Relaxed structures: Fd-3m LuRh2(111) on C2/c CaAl4O7(100)

2 cells of LuRh2(111) on 1 of CaAl4O7(100), with [10-1] along [001]; the film is strained by +4.1% and −2.1% in the plane and −0.5% along its normal. The learned potential PET-MAD placed the film on the substrate, for up to three pairs of terminations. DFT then relaxed up to 6 Å on each side of the interface, with the rest of the substrate held and the rest of the film rigid, and the same atoms of each slab alone.

The interface (24 Al, 6 Ca, 12 Lu, 42 O and 24 Rh atoms), relaxed in r2SCAN+rVV10:
108
Lattice="5.441 0 0 0 8.8619 0 0 0 44.8" pbc="T T F"
O 3.194 8.642 6.897
Ca 4.058 6.538 7.311
O 3.003 4.479 7.717
O 4.976 2.255 7.782
O 0.117 5.064 7.948
Al 4.218 0.773 7.969
Al 1.886 8.493 8.159
Al 4.449 3.763 8.37
Al 1.705 5.212 8.575
O 2.229 6.866 8.586
O 0.091 8.486 8.616
O 2.783 0.875 9.054
O 4.25 3.864 10.209
O 1.527 4.707 10.261
Al 0.106 8.076 10.505
Al 2.832 0.796 10.791
O 4.891 6.548 11.007
Al 5.406 4.893 11.115
O 4.463 0.391 11.225
Al 2.738 3.845 11.188
O 1.686 8.389 11.191
O 2.262 2.237 11.508
Ca 0.402 1.705 12.642
O 0.402 4.14 12.642
O 3.123 4.722 12.642
Ca 3.123 7.157 12.642
O 1.822 0.466 14.054
O 4.116 2.263 14.103
Al 3.604 3.909 14.12
Al 0.884 4.953 14.12
O 1.395 6.599 14.103
O 4.542 8.396 14.054
Al 3.436 0.766 14.648
Al 0.715 8.095 14.648
O 2.036 3.926 15.011
O 4.756 4.936 15.011
O 3.329 0.505 16.416
O 0.608 8.357 16.416
Al 1.929 3.664 16.779
Al 4.649 5.197 16.779
Al 1.76 0.522 17.308
O 1.249 2.168 17.325
O 3.97 6.694 17.325
Al 4.481 8.34 17.308
O 3.543 3.965 17.374
O 0.822 4.897 17.374
O 4.962 0.291 18.785
Ca 4.962 2.726 18.785
Ca 2.242 6.136 18.785
O 2.242 8.571 18.785
O 3.226 2.166 20.137
O 3.647 4.898 20.075
Al 2.786 0.515 20.25
O 0.908 3.958 20.243
O 0.511 6.689 20.261
Al 0.071 8.355 20.261
Al 2.578 3.663 20.719
Al 5.204 5.206 20.792
O 1.243 0.473 21.215
O 3.963 8.42 21.192
O 2.533 3.792 22.46
O 5.006 4.869 22.527
Al 3.864 8.098 22.949
Al 1.172 0.808 22.979
Al 0.888 3.921 23.139
O 0.415 2.285 23.538
O 3.214 6.624 23.485
O 2.787 0.504 23.604
O 5.415 8.558 23.664
Al 3.446 4.874 23.758
O 1.585 4.893 24.399
Ca 1.386 7.096 24.887
Lu 4.282 1.549 24.964
Lu 1.405 3.836 26.139
Rh 4.109 3.903 26.384
Rh 0.108 1.688 27.393
Rh 2.752 1.699 27.385
Rh 1.441 8.336 27.445
Rh 0.02 5.947 27.485
Rh 2.841 5.964 27.48
Lu 4.16 8.36 28.515
Lu 1.448 3.921 29.149
Rh 4.156 2.498 29.391
Rh 1.441 6.833 29.47
Lu 1.443 0.834 29.991
Lu 4.164 5.426 29.984
Rh 4.159 0.956 31.552
Rh 0.076 3.174 31.554
Rh 2.801 3.174 31.555
Rh 1.438 5.387 31.552
Rh 0.081 7.605 31.555
Rh 2.797 7.605 31.554
Lu 1.44 0.946 33.197
Lu 4.16 5.377 33.197
Rh 1.441 3.864 33.673
Rh 4.162 8.295 33.673
Lu 4.162 2.364 34.184
Lu 1.442 6.795 34.184
Rh 0.093 0.138 35.781
Rh 2.782 0.144 35.777
Rh 1.43 2.37 35.814
Rh 0.062 4.575 35.777
Rh 2.814 4.569 35.781
Rh 4.15 6.801 35.814
Lu 4.158 2.348 37.338
Lu 1.438 6.779 37.338
Rh 1.441 0.833 37.86
Rh 4.161 5.264 37.86

The strained slab of Fd-3m LuRh2(111) alone (12 Lu and 24 Rh atoms), relaxed in r2SCAN+rVV10:
36
Lattice="5.441 0 0 0 8.8619 0 0 0 25.6" pbc="T T F"
Lu 1.504 3.933 6.911
Lu 4.222 8.369 6.911
Rh 4.388 3.955 8.187
Rh 1.667 8.384 8.188
Rh 0.065 1.583 8.256
Rh 2.727 1.851 8.277
Rh 2.771 6.007 8.255
Rh 5.432 6.289 8.279
Lu 1.458 3.963 9.929
Lu 4.178 8.394 9.929
Rh 4.191 2.474 10.299
Rh 1.465 6.904 10.299
Lu 1.459 0.945 10.842
Lu 4.179 5.376 10.843
Rh 4.185 0.971 12.425
Rh 0.103 3.189 12.426
Rh 2.828 3.188 12.427
Rh 1.465 5.402 12.425
Rh 0.107 7.619 12.427
Rh 2.824 7.62 12.426
Lu 1.467 0.961 14.069
Lu 4.187 5.392 14.069
Rh 1.468 3.879 14.546
Rh 4.189 8.31 14.546
Lu 4.189 2.379 15.057
Lu 1.469 6.81 15.057
Rh 0.12 0.153 16.654
Rh 2.809 0.158 16.65
Rh 1.456 2.385 16.687
Rh 0.089 4.589 16.65
Rh 2.841 4.583 16.654
Rh 4.177 6.816 16.687
Lu 4.185 2.363 18.21
Lu 1.465 6.794 18.21
Rh 1.468 0.848 18.732
Rh 4.188 5.279 18.732

The interface (24 Al, 6 Ca, 12 Lu, 42 O and 24 Rh atoms), relaxed in r2SCAN+rVV10:
108
Lattice="5.441 0 0 0 8.8619 0 0 0 43.2" pbc="T T F"
O 3.194 8.642 6.668
Ca 4.058 6.538 7.082
O 3.003 4.479 7.488
O 4.976 2.255 7.553
Al 4.218 0.773 7.739
O 0.117 5.064 7.719
Al 1.886 8.493 7.93
Al 4.449 3.763 8.14
Al 1.705 5.212 8.345
O 2.229 6.866 8.357
O 0.091 8.486 8.387
O 2.783 0.875 8.825
O 4.25 3.864 9.98
O 1.527 4.707 10.032
Al 0.106 8.076 10.276
Al 2.832 0.796 10.562
O 4.891 6.548 10.778
Al 5.406 4.893 10.886
O 4.463 0.391 10.996
Al 2.738 3.845 10.959
O 1.686 8.389 10.962
O 2.262 2.237 11.278
Ca 0.402 1.705 12.413
O 0.402 4.14 12.413
O 3.123 4.722 12.413
Ca 3.123 7.157 12.413
O 1.822 0.466 13.825
O 4.542 8.396 13.825
O 4.116 2.263 13.873
Al 3.604 3.909 13.891
Al 0.884 4.953 13.891
O 1.395 6.599 13.873
Al 3.436 0.766 14.419
Al 0.715 8.095 14.419
O 2.036 3.926 14.782
O 4.756 4.936 14.782
O 3.329 0.505 16.187
O 0.608 8.357 16.187
Al 1.929 3.664 16.55
Al 4.649 5.197 16.55
Al 1.76 0.522 17.079
O 1.249 2.168 17.096
O 3.543 3.965 17.145
O 0.822 4.897 17.145
O 3.97 6.694 17.096
Al 4.481 8.34 17.079
O 4.962 0.291 18.556
Ca 4.962 2.726 18.556
Ca 2.242 6.136 18.556
O 2.242 8.571 18.556
O 3.764 4.89 19.924
Al 2.626 0.549 20.031
O 3.269 2.155 20.049
O 1.028 4.005 19.985
Al 5.347 8.357 20.071
O 0.56 6.746 20.17
Al 2.652 3.693 20.564
Al 5.335 5.197 20.609
O 3.708 8.253 20.848
O 1.029 0.656 20.863
O 2.623 4.011 22.317
O 5.314 4.911 22.403
Al 3.609 7.995 22.623
Al 0.915 0.772 22.658
O 5.18 8.45 23.024
Al 1.112 3.868 23.175
O 2.312 0.005 23.258
O 0.551 2.274 23.403
O 3.325 6.454 23.479
Al 3.807 4.69 23.572
Ca 0.984 6.792 23.657
O 1.178 4.586 24.771
Lu 0.327 2.526 25.611
Lu 3.412 6.885 25.804
Rh 3.396 3.946 25.901
Rh 0.47 8.226 26.042
Lu 0.606 5.399 26.729
Lu 3.119 1.12 26.83
Rh 0.456 1.066 28.078
Rh 1.902 3.258 28.154
Rh 4.607 3.315 28.222
Rh 3.209 5.488 28.17
Rh 1.875 7.751 28.221
Rh 4.648 7.702 28.274
Lu 3.243 1.052 29.938
Lu 0.527 5.466 29.895
Rh 0.517 2.544 30.273
Rh 3.24 6.981 30.293
Lu 3.252 4.038 30.841
Lu 0.532 8.47 30.841
Rh 1.879 1.838 32.428
Rh 4.628 1.845 32.436
Rh 0.537 4.042 32.445
Rh 1.908 6.276 32.436
Rh 4.599 6.269 32.428
Rh 3.257 8.473 32.445
Lu 3.252 4.083 34.083
Lu 0.531 8.514 34.083
Rh 3.248 1.144 34.504
Rh 0.528 5.575 34.504
Lu 0.532 2.654 35.364
Lu 3.252 7.085 35.364
Rh 1.852 0.425 36.529
Rh 4.655 0.42 36.522
Rh 1.935 4.851 36.522
Rh 4.573 4.856 36.529
Rh 3.255 2.635 36.556
Rh 0.535 7.066 36.556

The strained slab of Fd-3m LuRh2(111) alone (12 Lu and 24 Rh atoms), relaxed in r2SCAN+rVV10:
36
Lattice="5.441 0 0 0 8.8619 0 0 0 24" pbc="T T F"
Lu 0.459 2.438 6.566
Lu 3.18 6.868 6.566
Rh 3.177 3.962 6.854
Rh 0.456 8.393 6.854
Lu 3.181 1.061 7.675
Lu 0.46 5.492 7.675
Rh 0.462 1.052 9.012
Rh 1.829 3.285 9.046
Rh 4.534 3.285 9.043
Rh 3.182 5.483 9.012
Rh 1.814 7.716 9.043
Rh 4.549 7.716 9.046
Lu 3.182 1.048 10.781
Lu 0.462 5.479 10.781
Rh 0.457 2.556 11.141
Rh 3.178 6.987 11.141
Lu 3.183 4.058 11.699
Lu 0.462 8.489 11.699
Rh 1.809 1.858 13.286
Rh 4.558 1.865 13.294
Rh 0.467 4.061 13.303
Rh 1.838 6.296 13.294
Rh 4.53 6.289 13.286
Rh 3.188 8.492 13.303
Lu 3.182 4.103 14.941
Lu 0.461 8.534 14.941
Rh 3.179 1.164 15.362
Rh 0.458 5.595 15.362
Lu 0.462 2.674 16.223
Lu 3.182 7.105 16.223
Rh 1.782 0.444 17.387
Rh 4.585 0.44 17.38
Rh 3.185 2.655 17.414
Rh 1.865 4.871 17.38
Rh 4.503 4.875 17.387
Rh 0.465 7.086 17.414

The interface (24 Al, 6 Ca, 12 Lu, 42 O and 24 Rh atoms), relaxed in r2SCAN+rVV10:
108
Lattice="5.441 0 0 0 8.8619 0 0 0 43.2" pbc="T T F"
O 3.194 8.642 6.555
Ca 4.058 6.538 6.969
O 4.976 2.255 7.441
O 3.003 4.479 7.375
Al 4.218 0.773 7.627
O 0.117 5.064 7.606
Al 1.886 8.493 7.817
Al 4.449 3.763 8.028
Al 1.705 5.212 8.232
O 2.229 6.866 8.244
O 0.091 8.486 8.274
O 2.783 0.875 8.712
O 4.25 3.864 9.867
O 1.527 4.707 9.919
Al 0.106 8.076 10.163
Al 2.832 0.796 10.449
O 4.891 6.548 10.665
Al 2.738 3.845 10.846
Al 5.406 4.893 10.773
O 1.686 8.389 10.849
O 4.463 0.391 10.883
O 2.262 2.237 11.165
Ca 0.402 1.705 12.3
O 0.402 4.14 12.3
O 3.123 4.722 12.3
Ca 3.123 7.157 12.3
O 1.822 0.466 13.712
O 4.542 8.396 13.712
O 4.116 2.263 13.761
Al 3.604 3.909 13.778
Al 0.884 4.953 13.778
O 1.395 6.599 13.761
Al 3.436 0.766 14.306
Al 0.715 8.095 14.306
O 2.036 3.926 14.669
O 4.756 4.936 14.669
O 3.329 0.505 16.074
O 0.608 8.357 16.074
Al 1.929 3.664 16.437
Al 4.649 5.197 16.437
Al 1.76 0.522 16.966
O 1.249 2.168 16.983
O 3.543 3.965 17.032
O 0.822 4.897 17.032
O 3.97 6.694 16.983
Al 4.481 8.34 16.966
O 4.962 0.291 18.443
Ca 4.962 2.726 18.443
Ca 2.242 6.136 18.443
O 2.242 8.571 18.443
O 3.191 2.161 19.83
O 3.686 4.877 19.832
Al 2.657 0.53 19.921
O 0.471 6.698 19.86
Al 5.376 8.334 19.932
O 0.958 3.962 19.983
Al 2.616 3.652 20.474
Al 5.266 5.222 20.464
O 1.131 0.406 20.842
O 3.812 8.406 20.828
O 2.606 3.829 22.267
O 5.249 5.032 22.26
Al 0.819 0.693 22.596
Al 3.557 8.079 22.577
O 0.13 2.231 22.689
Al 0.913 3.701 22.795
O 2.958 6.462 22.804
O 5.164 8.312 23.149
Al 3.684 4.942 23.249
O 2.331 0.199 23.344
Ca 1.024 6.723 23.896
O 1.058 4.291 24.426
Rh 2.284 0.289 25.577
Rh 4.891 4.753 25.607
Rh 5.103 0.237 25.823
Rh 0.929 2.554 25.888
Rh 2.31 4.799 25.912
Rh 3.667 7.015 26.002
Lu 3.715 2.465 26.892
Lu 1.036 6.948 27.271
Rh 1.142 0.895 27.859
Rh 3.843 5.33 27.899
Lu 1.051 3.803 28.339
Lu 3.8 8.405 28.337
Rh 2.497 1.647 29.951
Rh 5.213 1.64 29.969
Rh 3.844 3.817 29.956
Rh 2.473 6.05 29.993
Rh 5.19 6.074 30.006
Rh 1.107 8.261 29.982
Lu 1.144 3.85 31.549
Lu 3.864 8.281 31.549
Rh 3.863 2.32 32.095
Rh 1.143 6.75 32.095
Lu 1.145 0.833 32.496
Lu 3.865 5.264 32.496
Rh 3.864 0.812 34.223
Rh 2.486 3.048 34.202
Rh 5.237 3.05 34.199
Rh 1.143 5.244 34.223
Rh 2.516 7.481 34.199
Rh 5.206 7.479 34.202
Lu 1.143 0.826 35.587
Lu 3.863 5.257 35.587
Rh 1.139 3.726 36.386
Rh 3.859 8.157 36.386
Lu 3.863 2.209 36.658
Lu 1.143 6.64 36.658

The strained slab of Fd-3m LuRh2(111) alone (12 Lu and 24 Rh atoms), relaxed in r2SCAN+rVV10:
36
Lattice="5.441 0 0 0 8.8619 0 0 0 24" pbc="T T F"
Rh 2.491 0.174 6.634
Rh 5.137 0.174 6.634
Rh 1.093 2.371 6.56
Rh 2.423 4.598 6.632
Rh 5.205 4.598 6.632
Rh 3.814 6.804 6.563
Lu 1.093 6.842 7.744
Lu 3.813 2.411 7.755
Rh 1.093 0.903 8.665
Rh 3.814 5.334 8.665
Lu 1.093 3.839 9.04
Lu 3.814 8.268 9.042
Rh 2.478 1.622 10.705
Rh 5.149 1.622 10.705
Rh 3.813 3.808 10.713
Rh 2.429 6.053 10.705
Rh 5.2 6.052 10.704
Rh 1.093 8.239 10.712
Lu 1.095 3.837 12.297
Lu 3.816 8.268 12.297
Rh 3.815 2.307 12.844
Rh 1.094 6.738 12.844
Lu 1.096 0.82 13.244
Lu 3.816 5.251 13.244
Rh 2.437 3.035 14.95
Rh 5.188 3.037 14.947
Rh 2.467 7.468 14.947
Rh 5.158 7.466 14.95
Rh 3.815 0.8 14.971
Rh 1.095 5.231 14.971
Lu 1.094 0.813 16.335
Lu 3.815 5.244 16.335
Rh 1.09 3.713 17.135
Rh 3.811 8.144 17.135
Lu 3.815 2.196 17.406
Lu 1.094 6.627 17.406
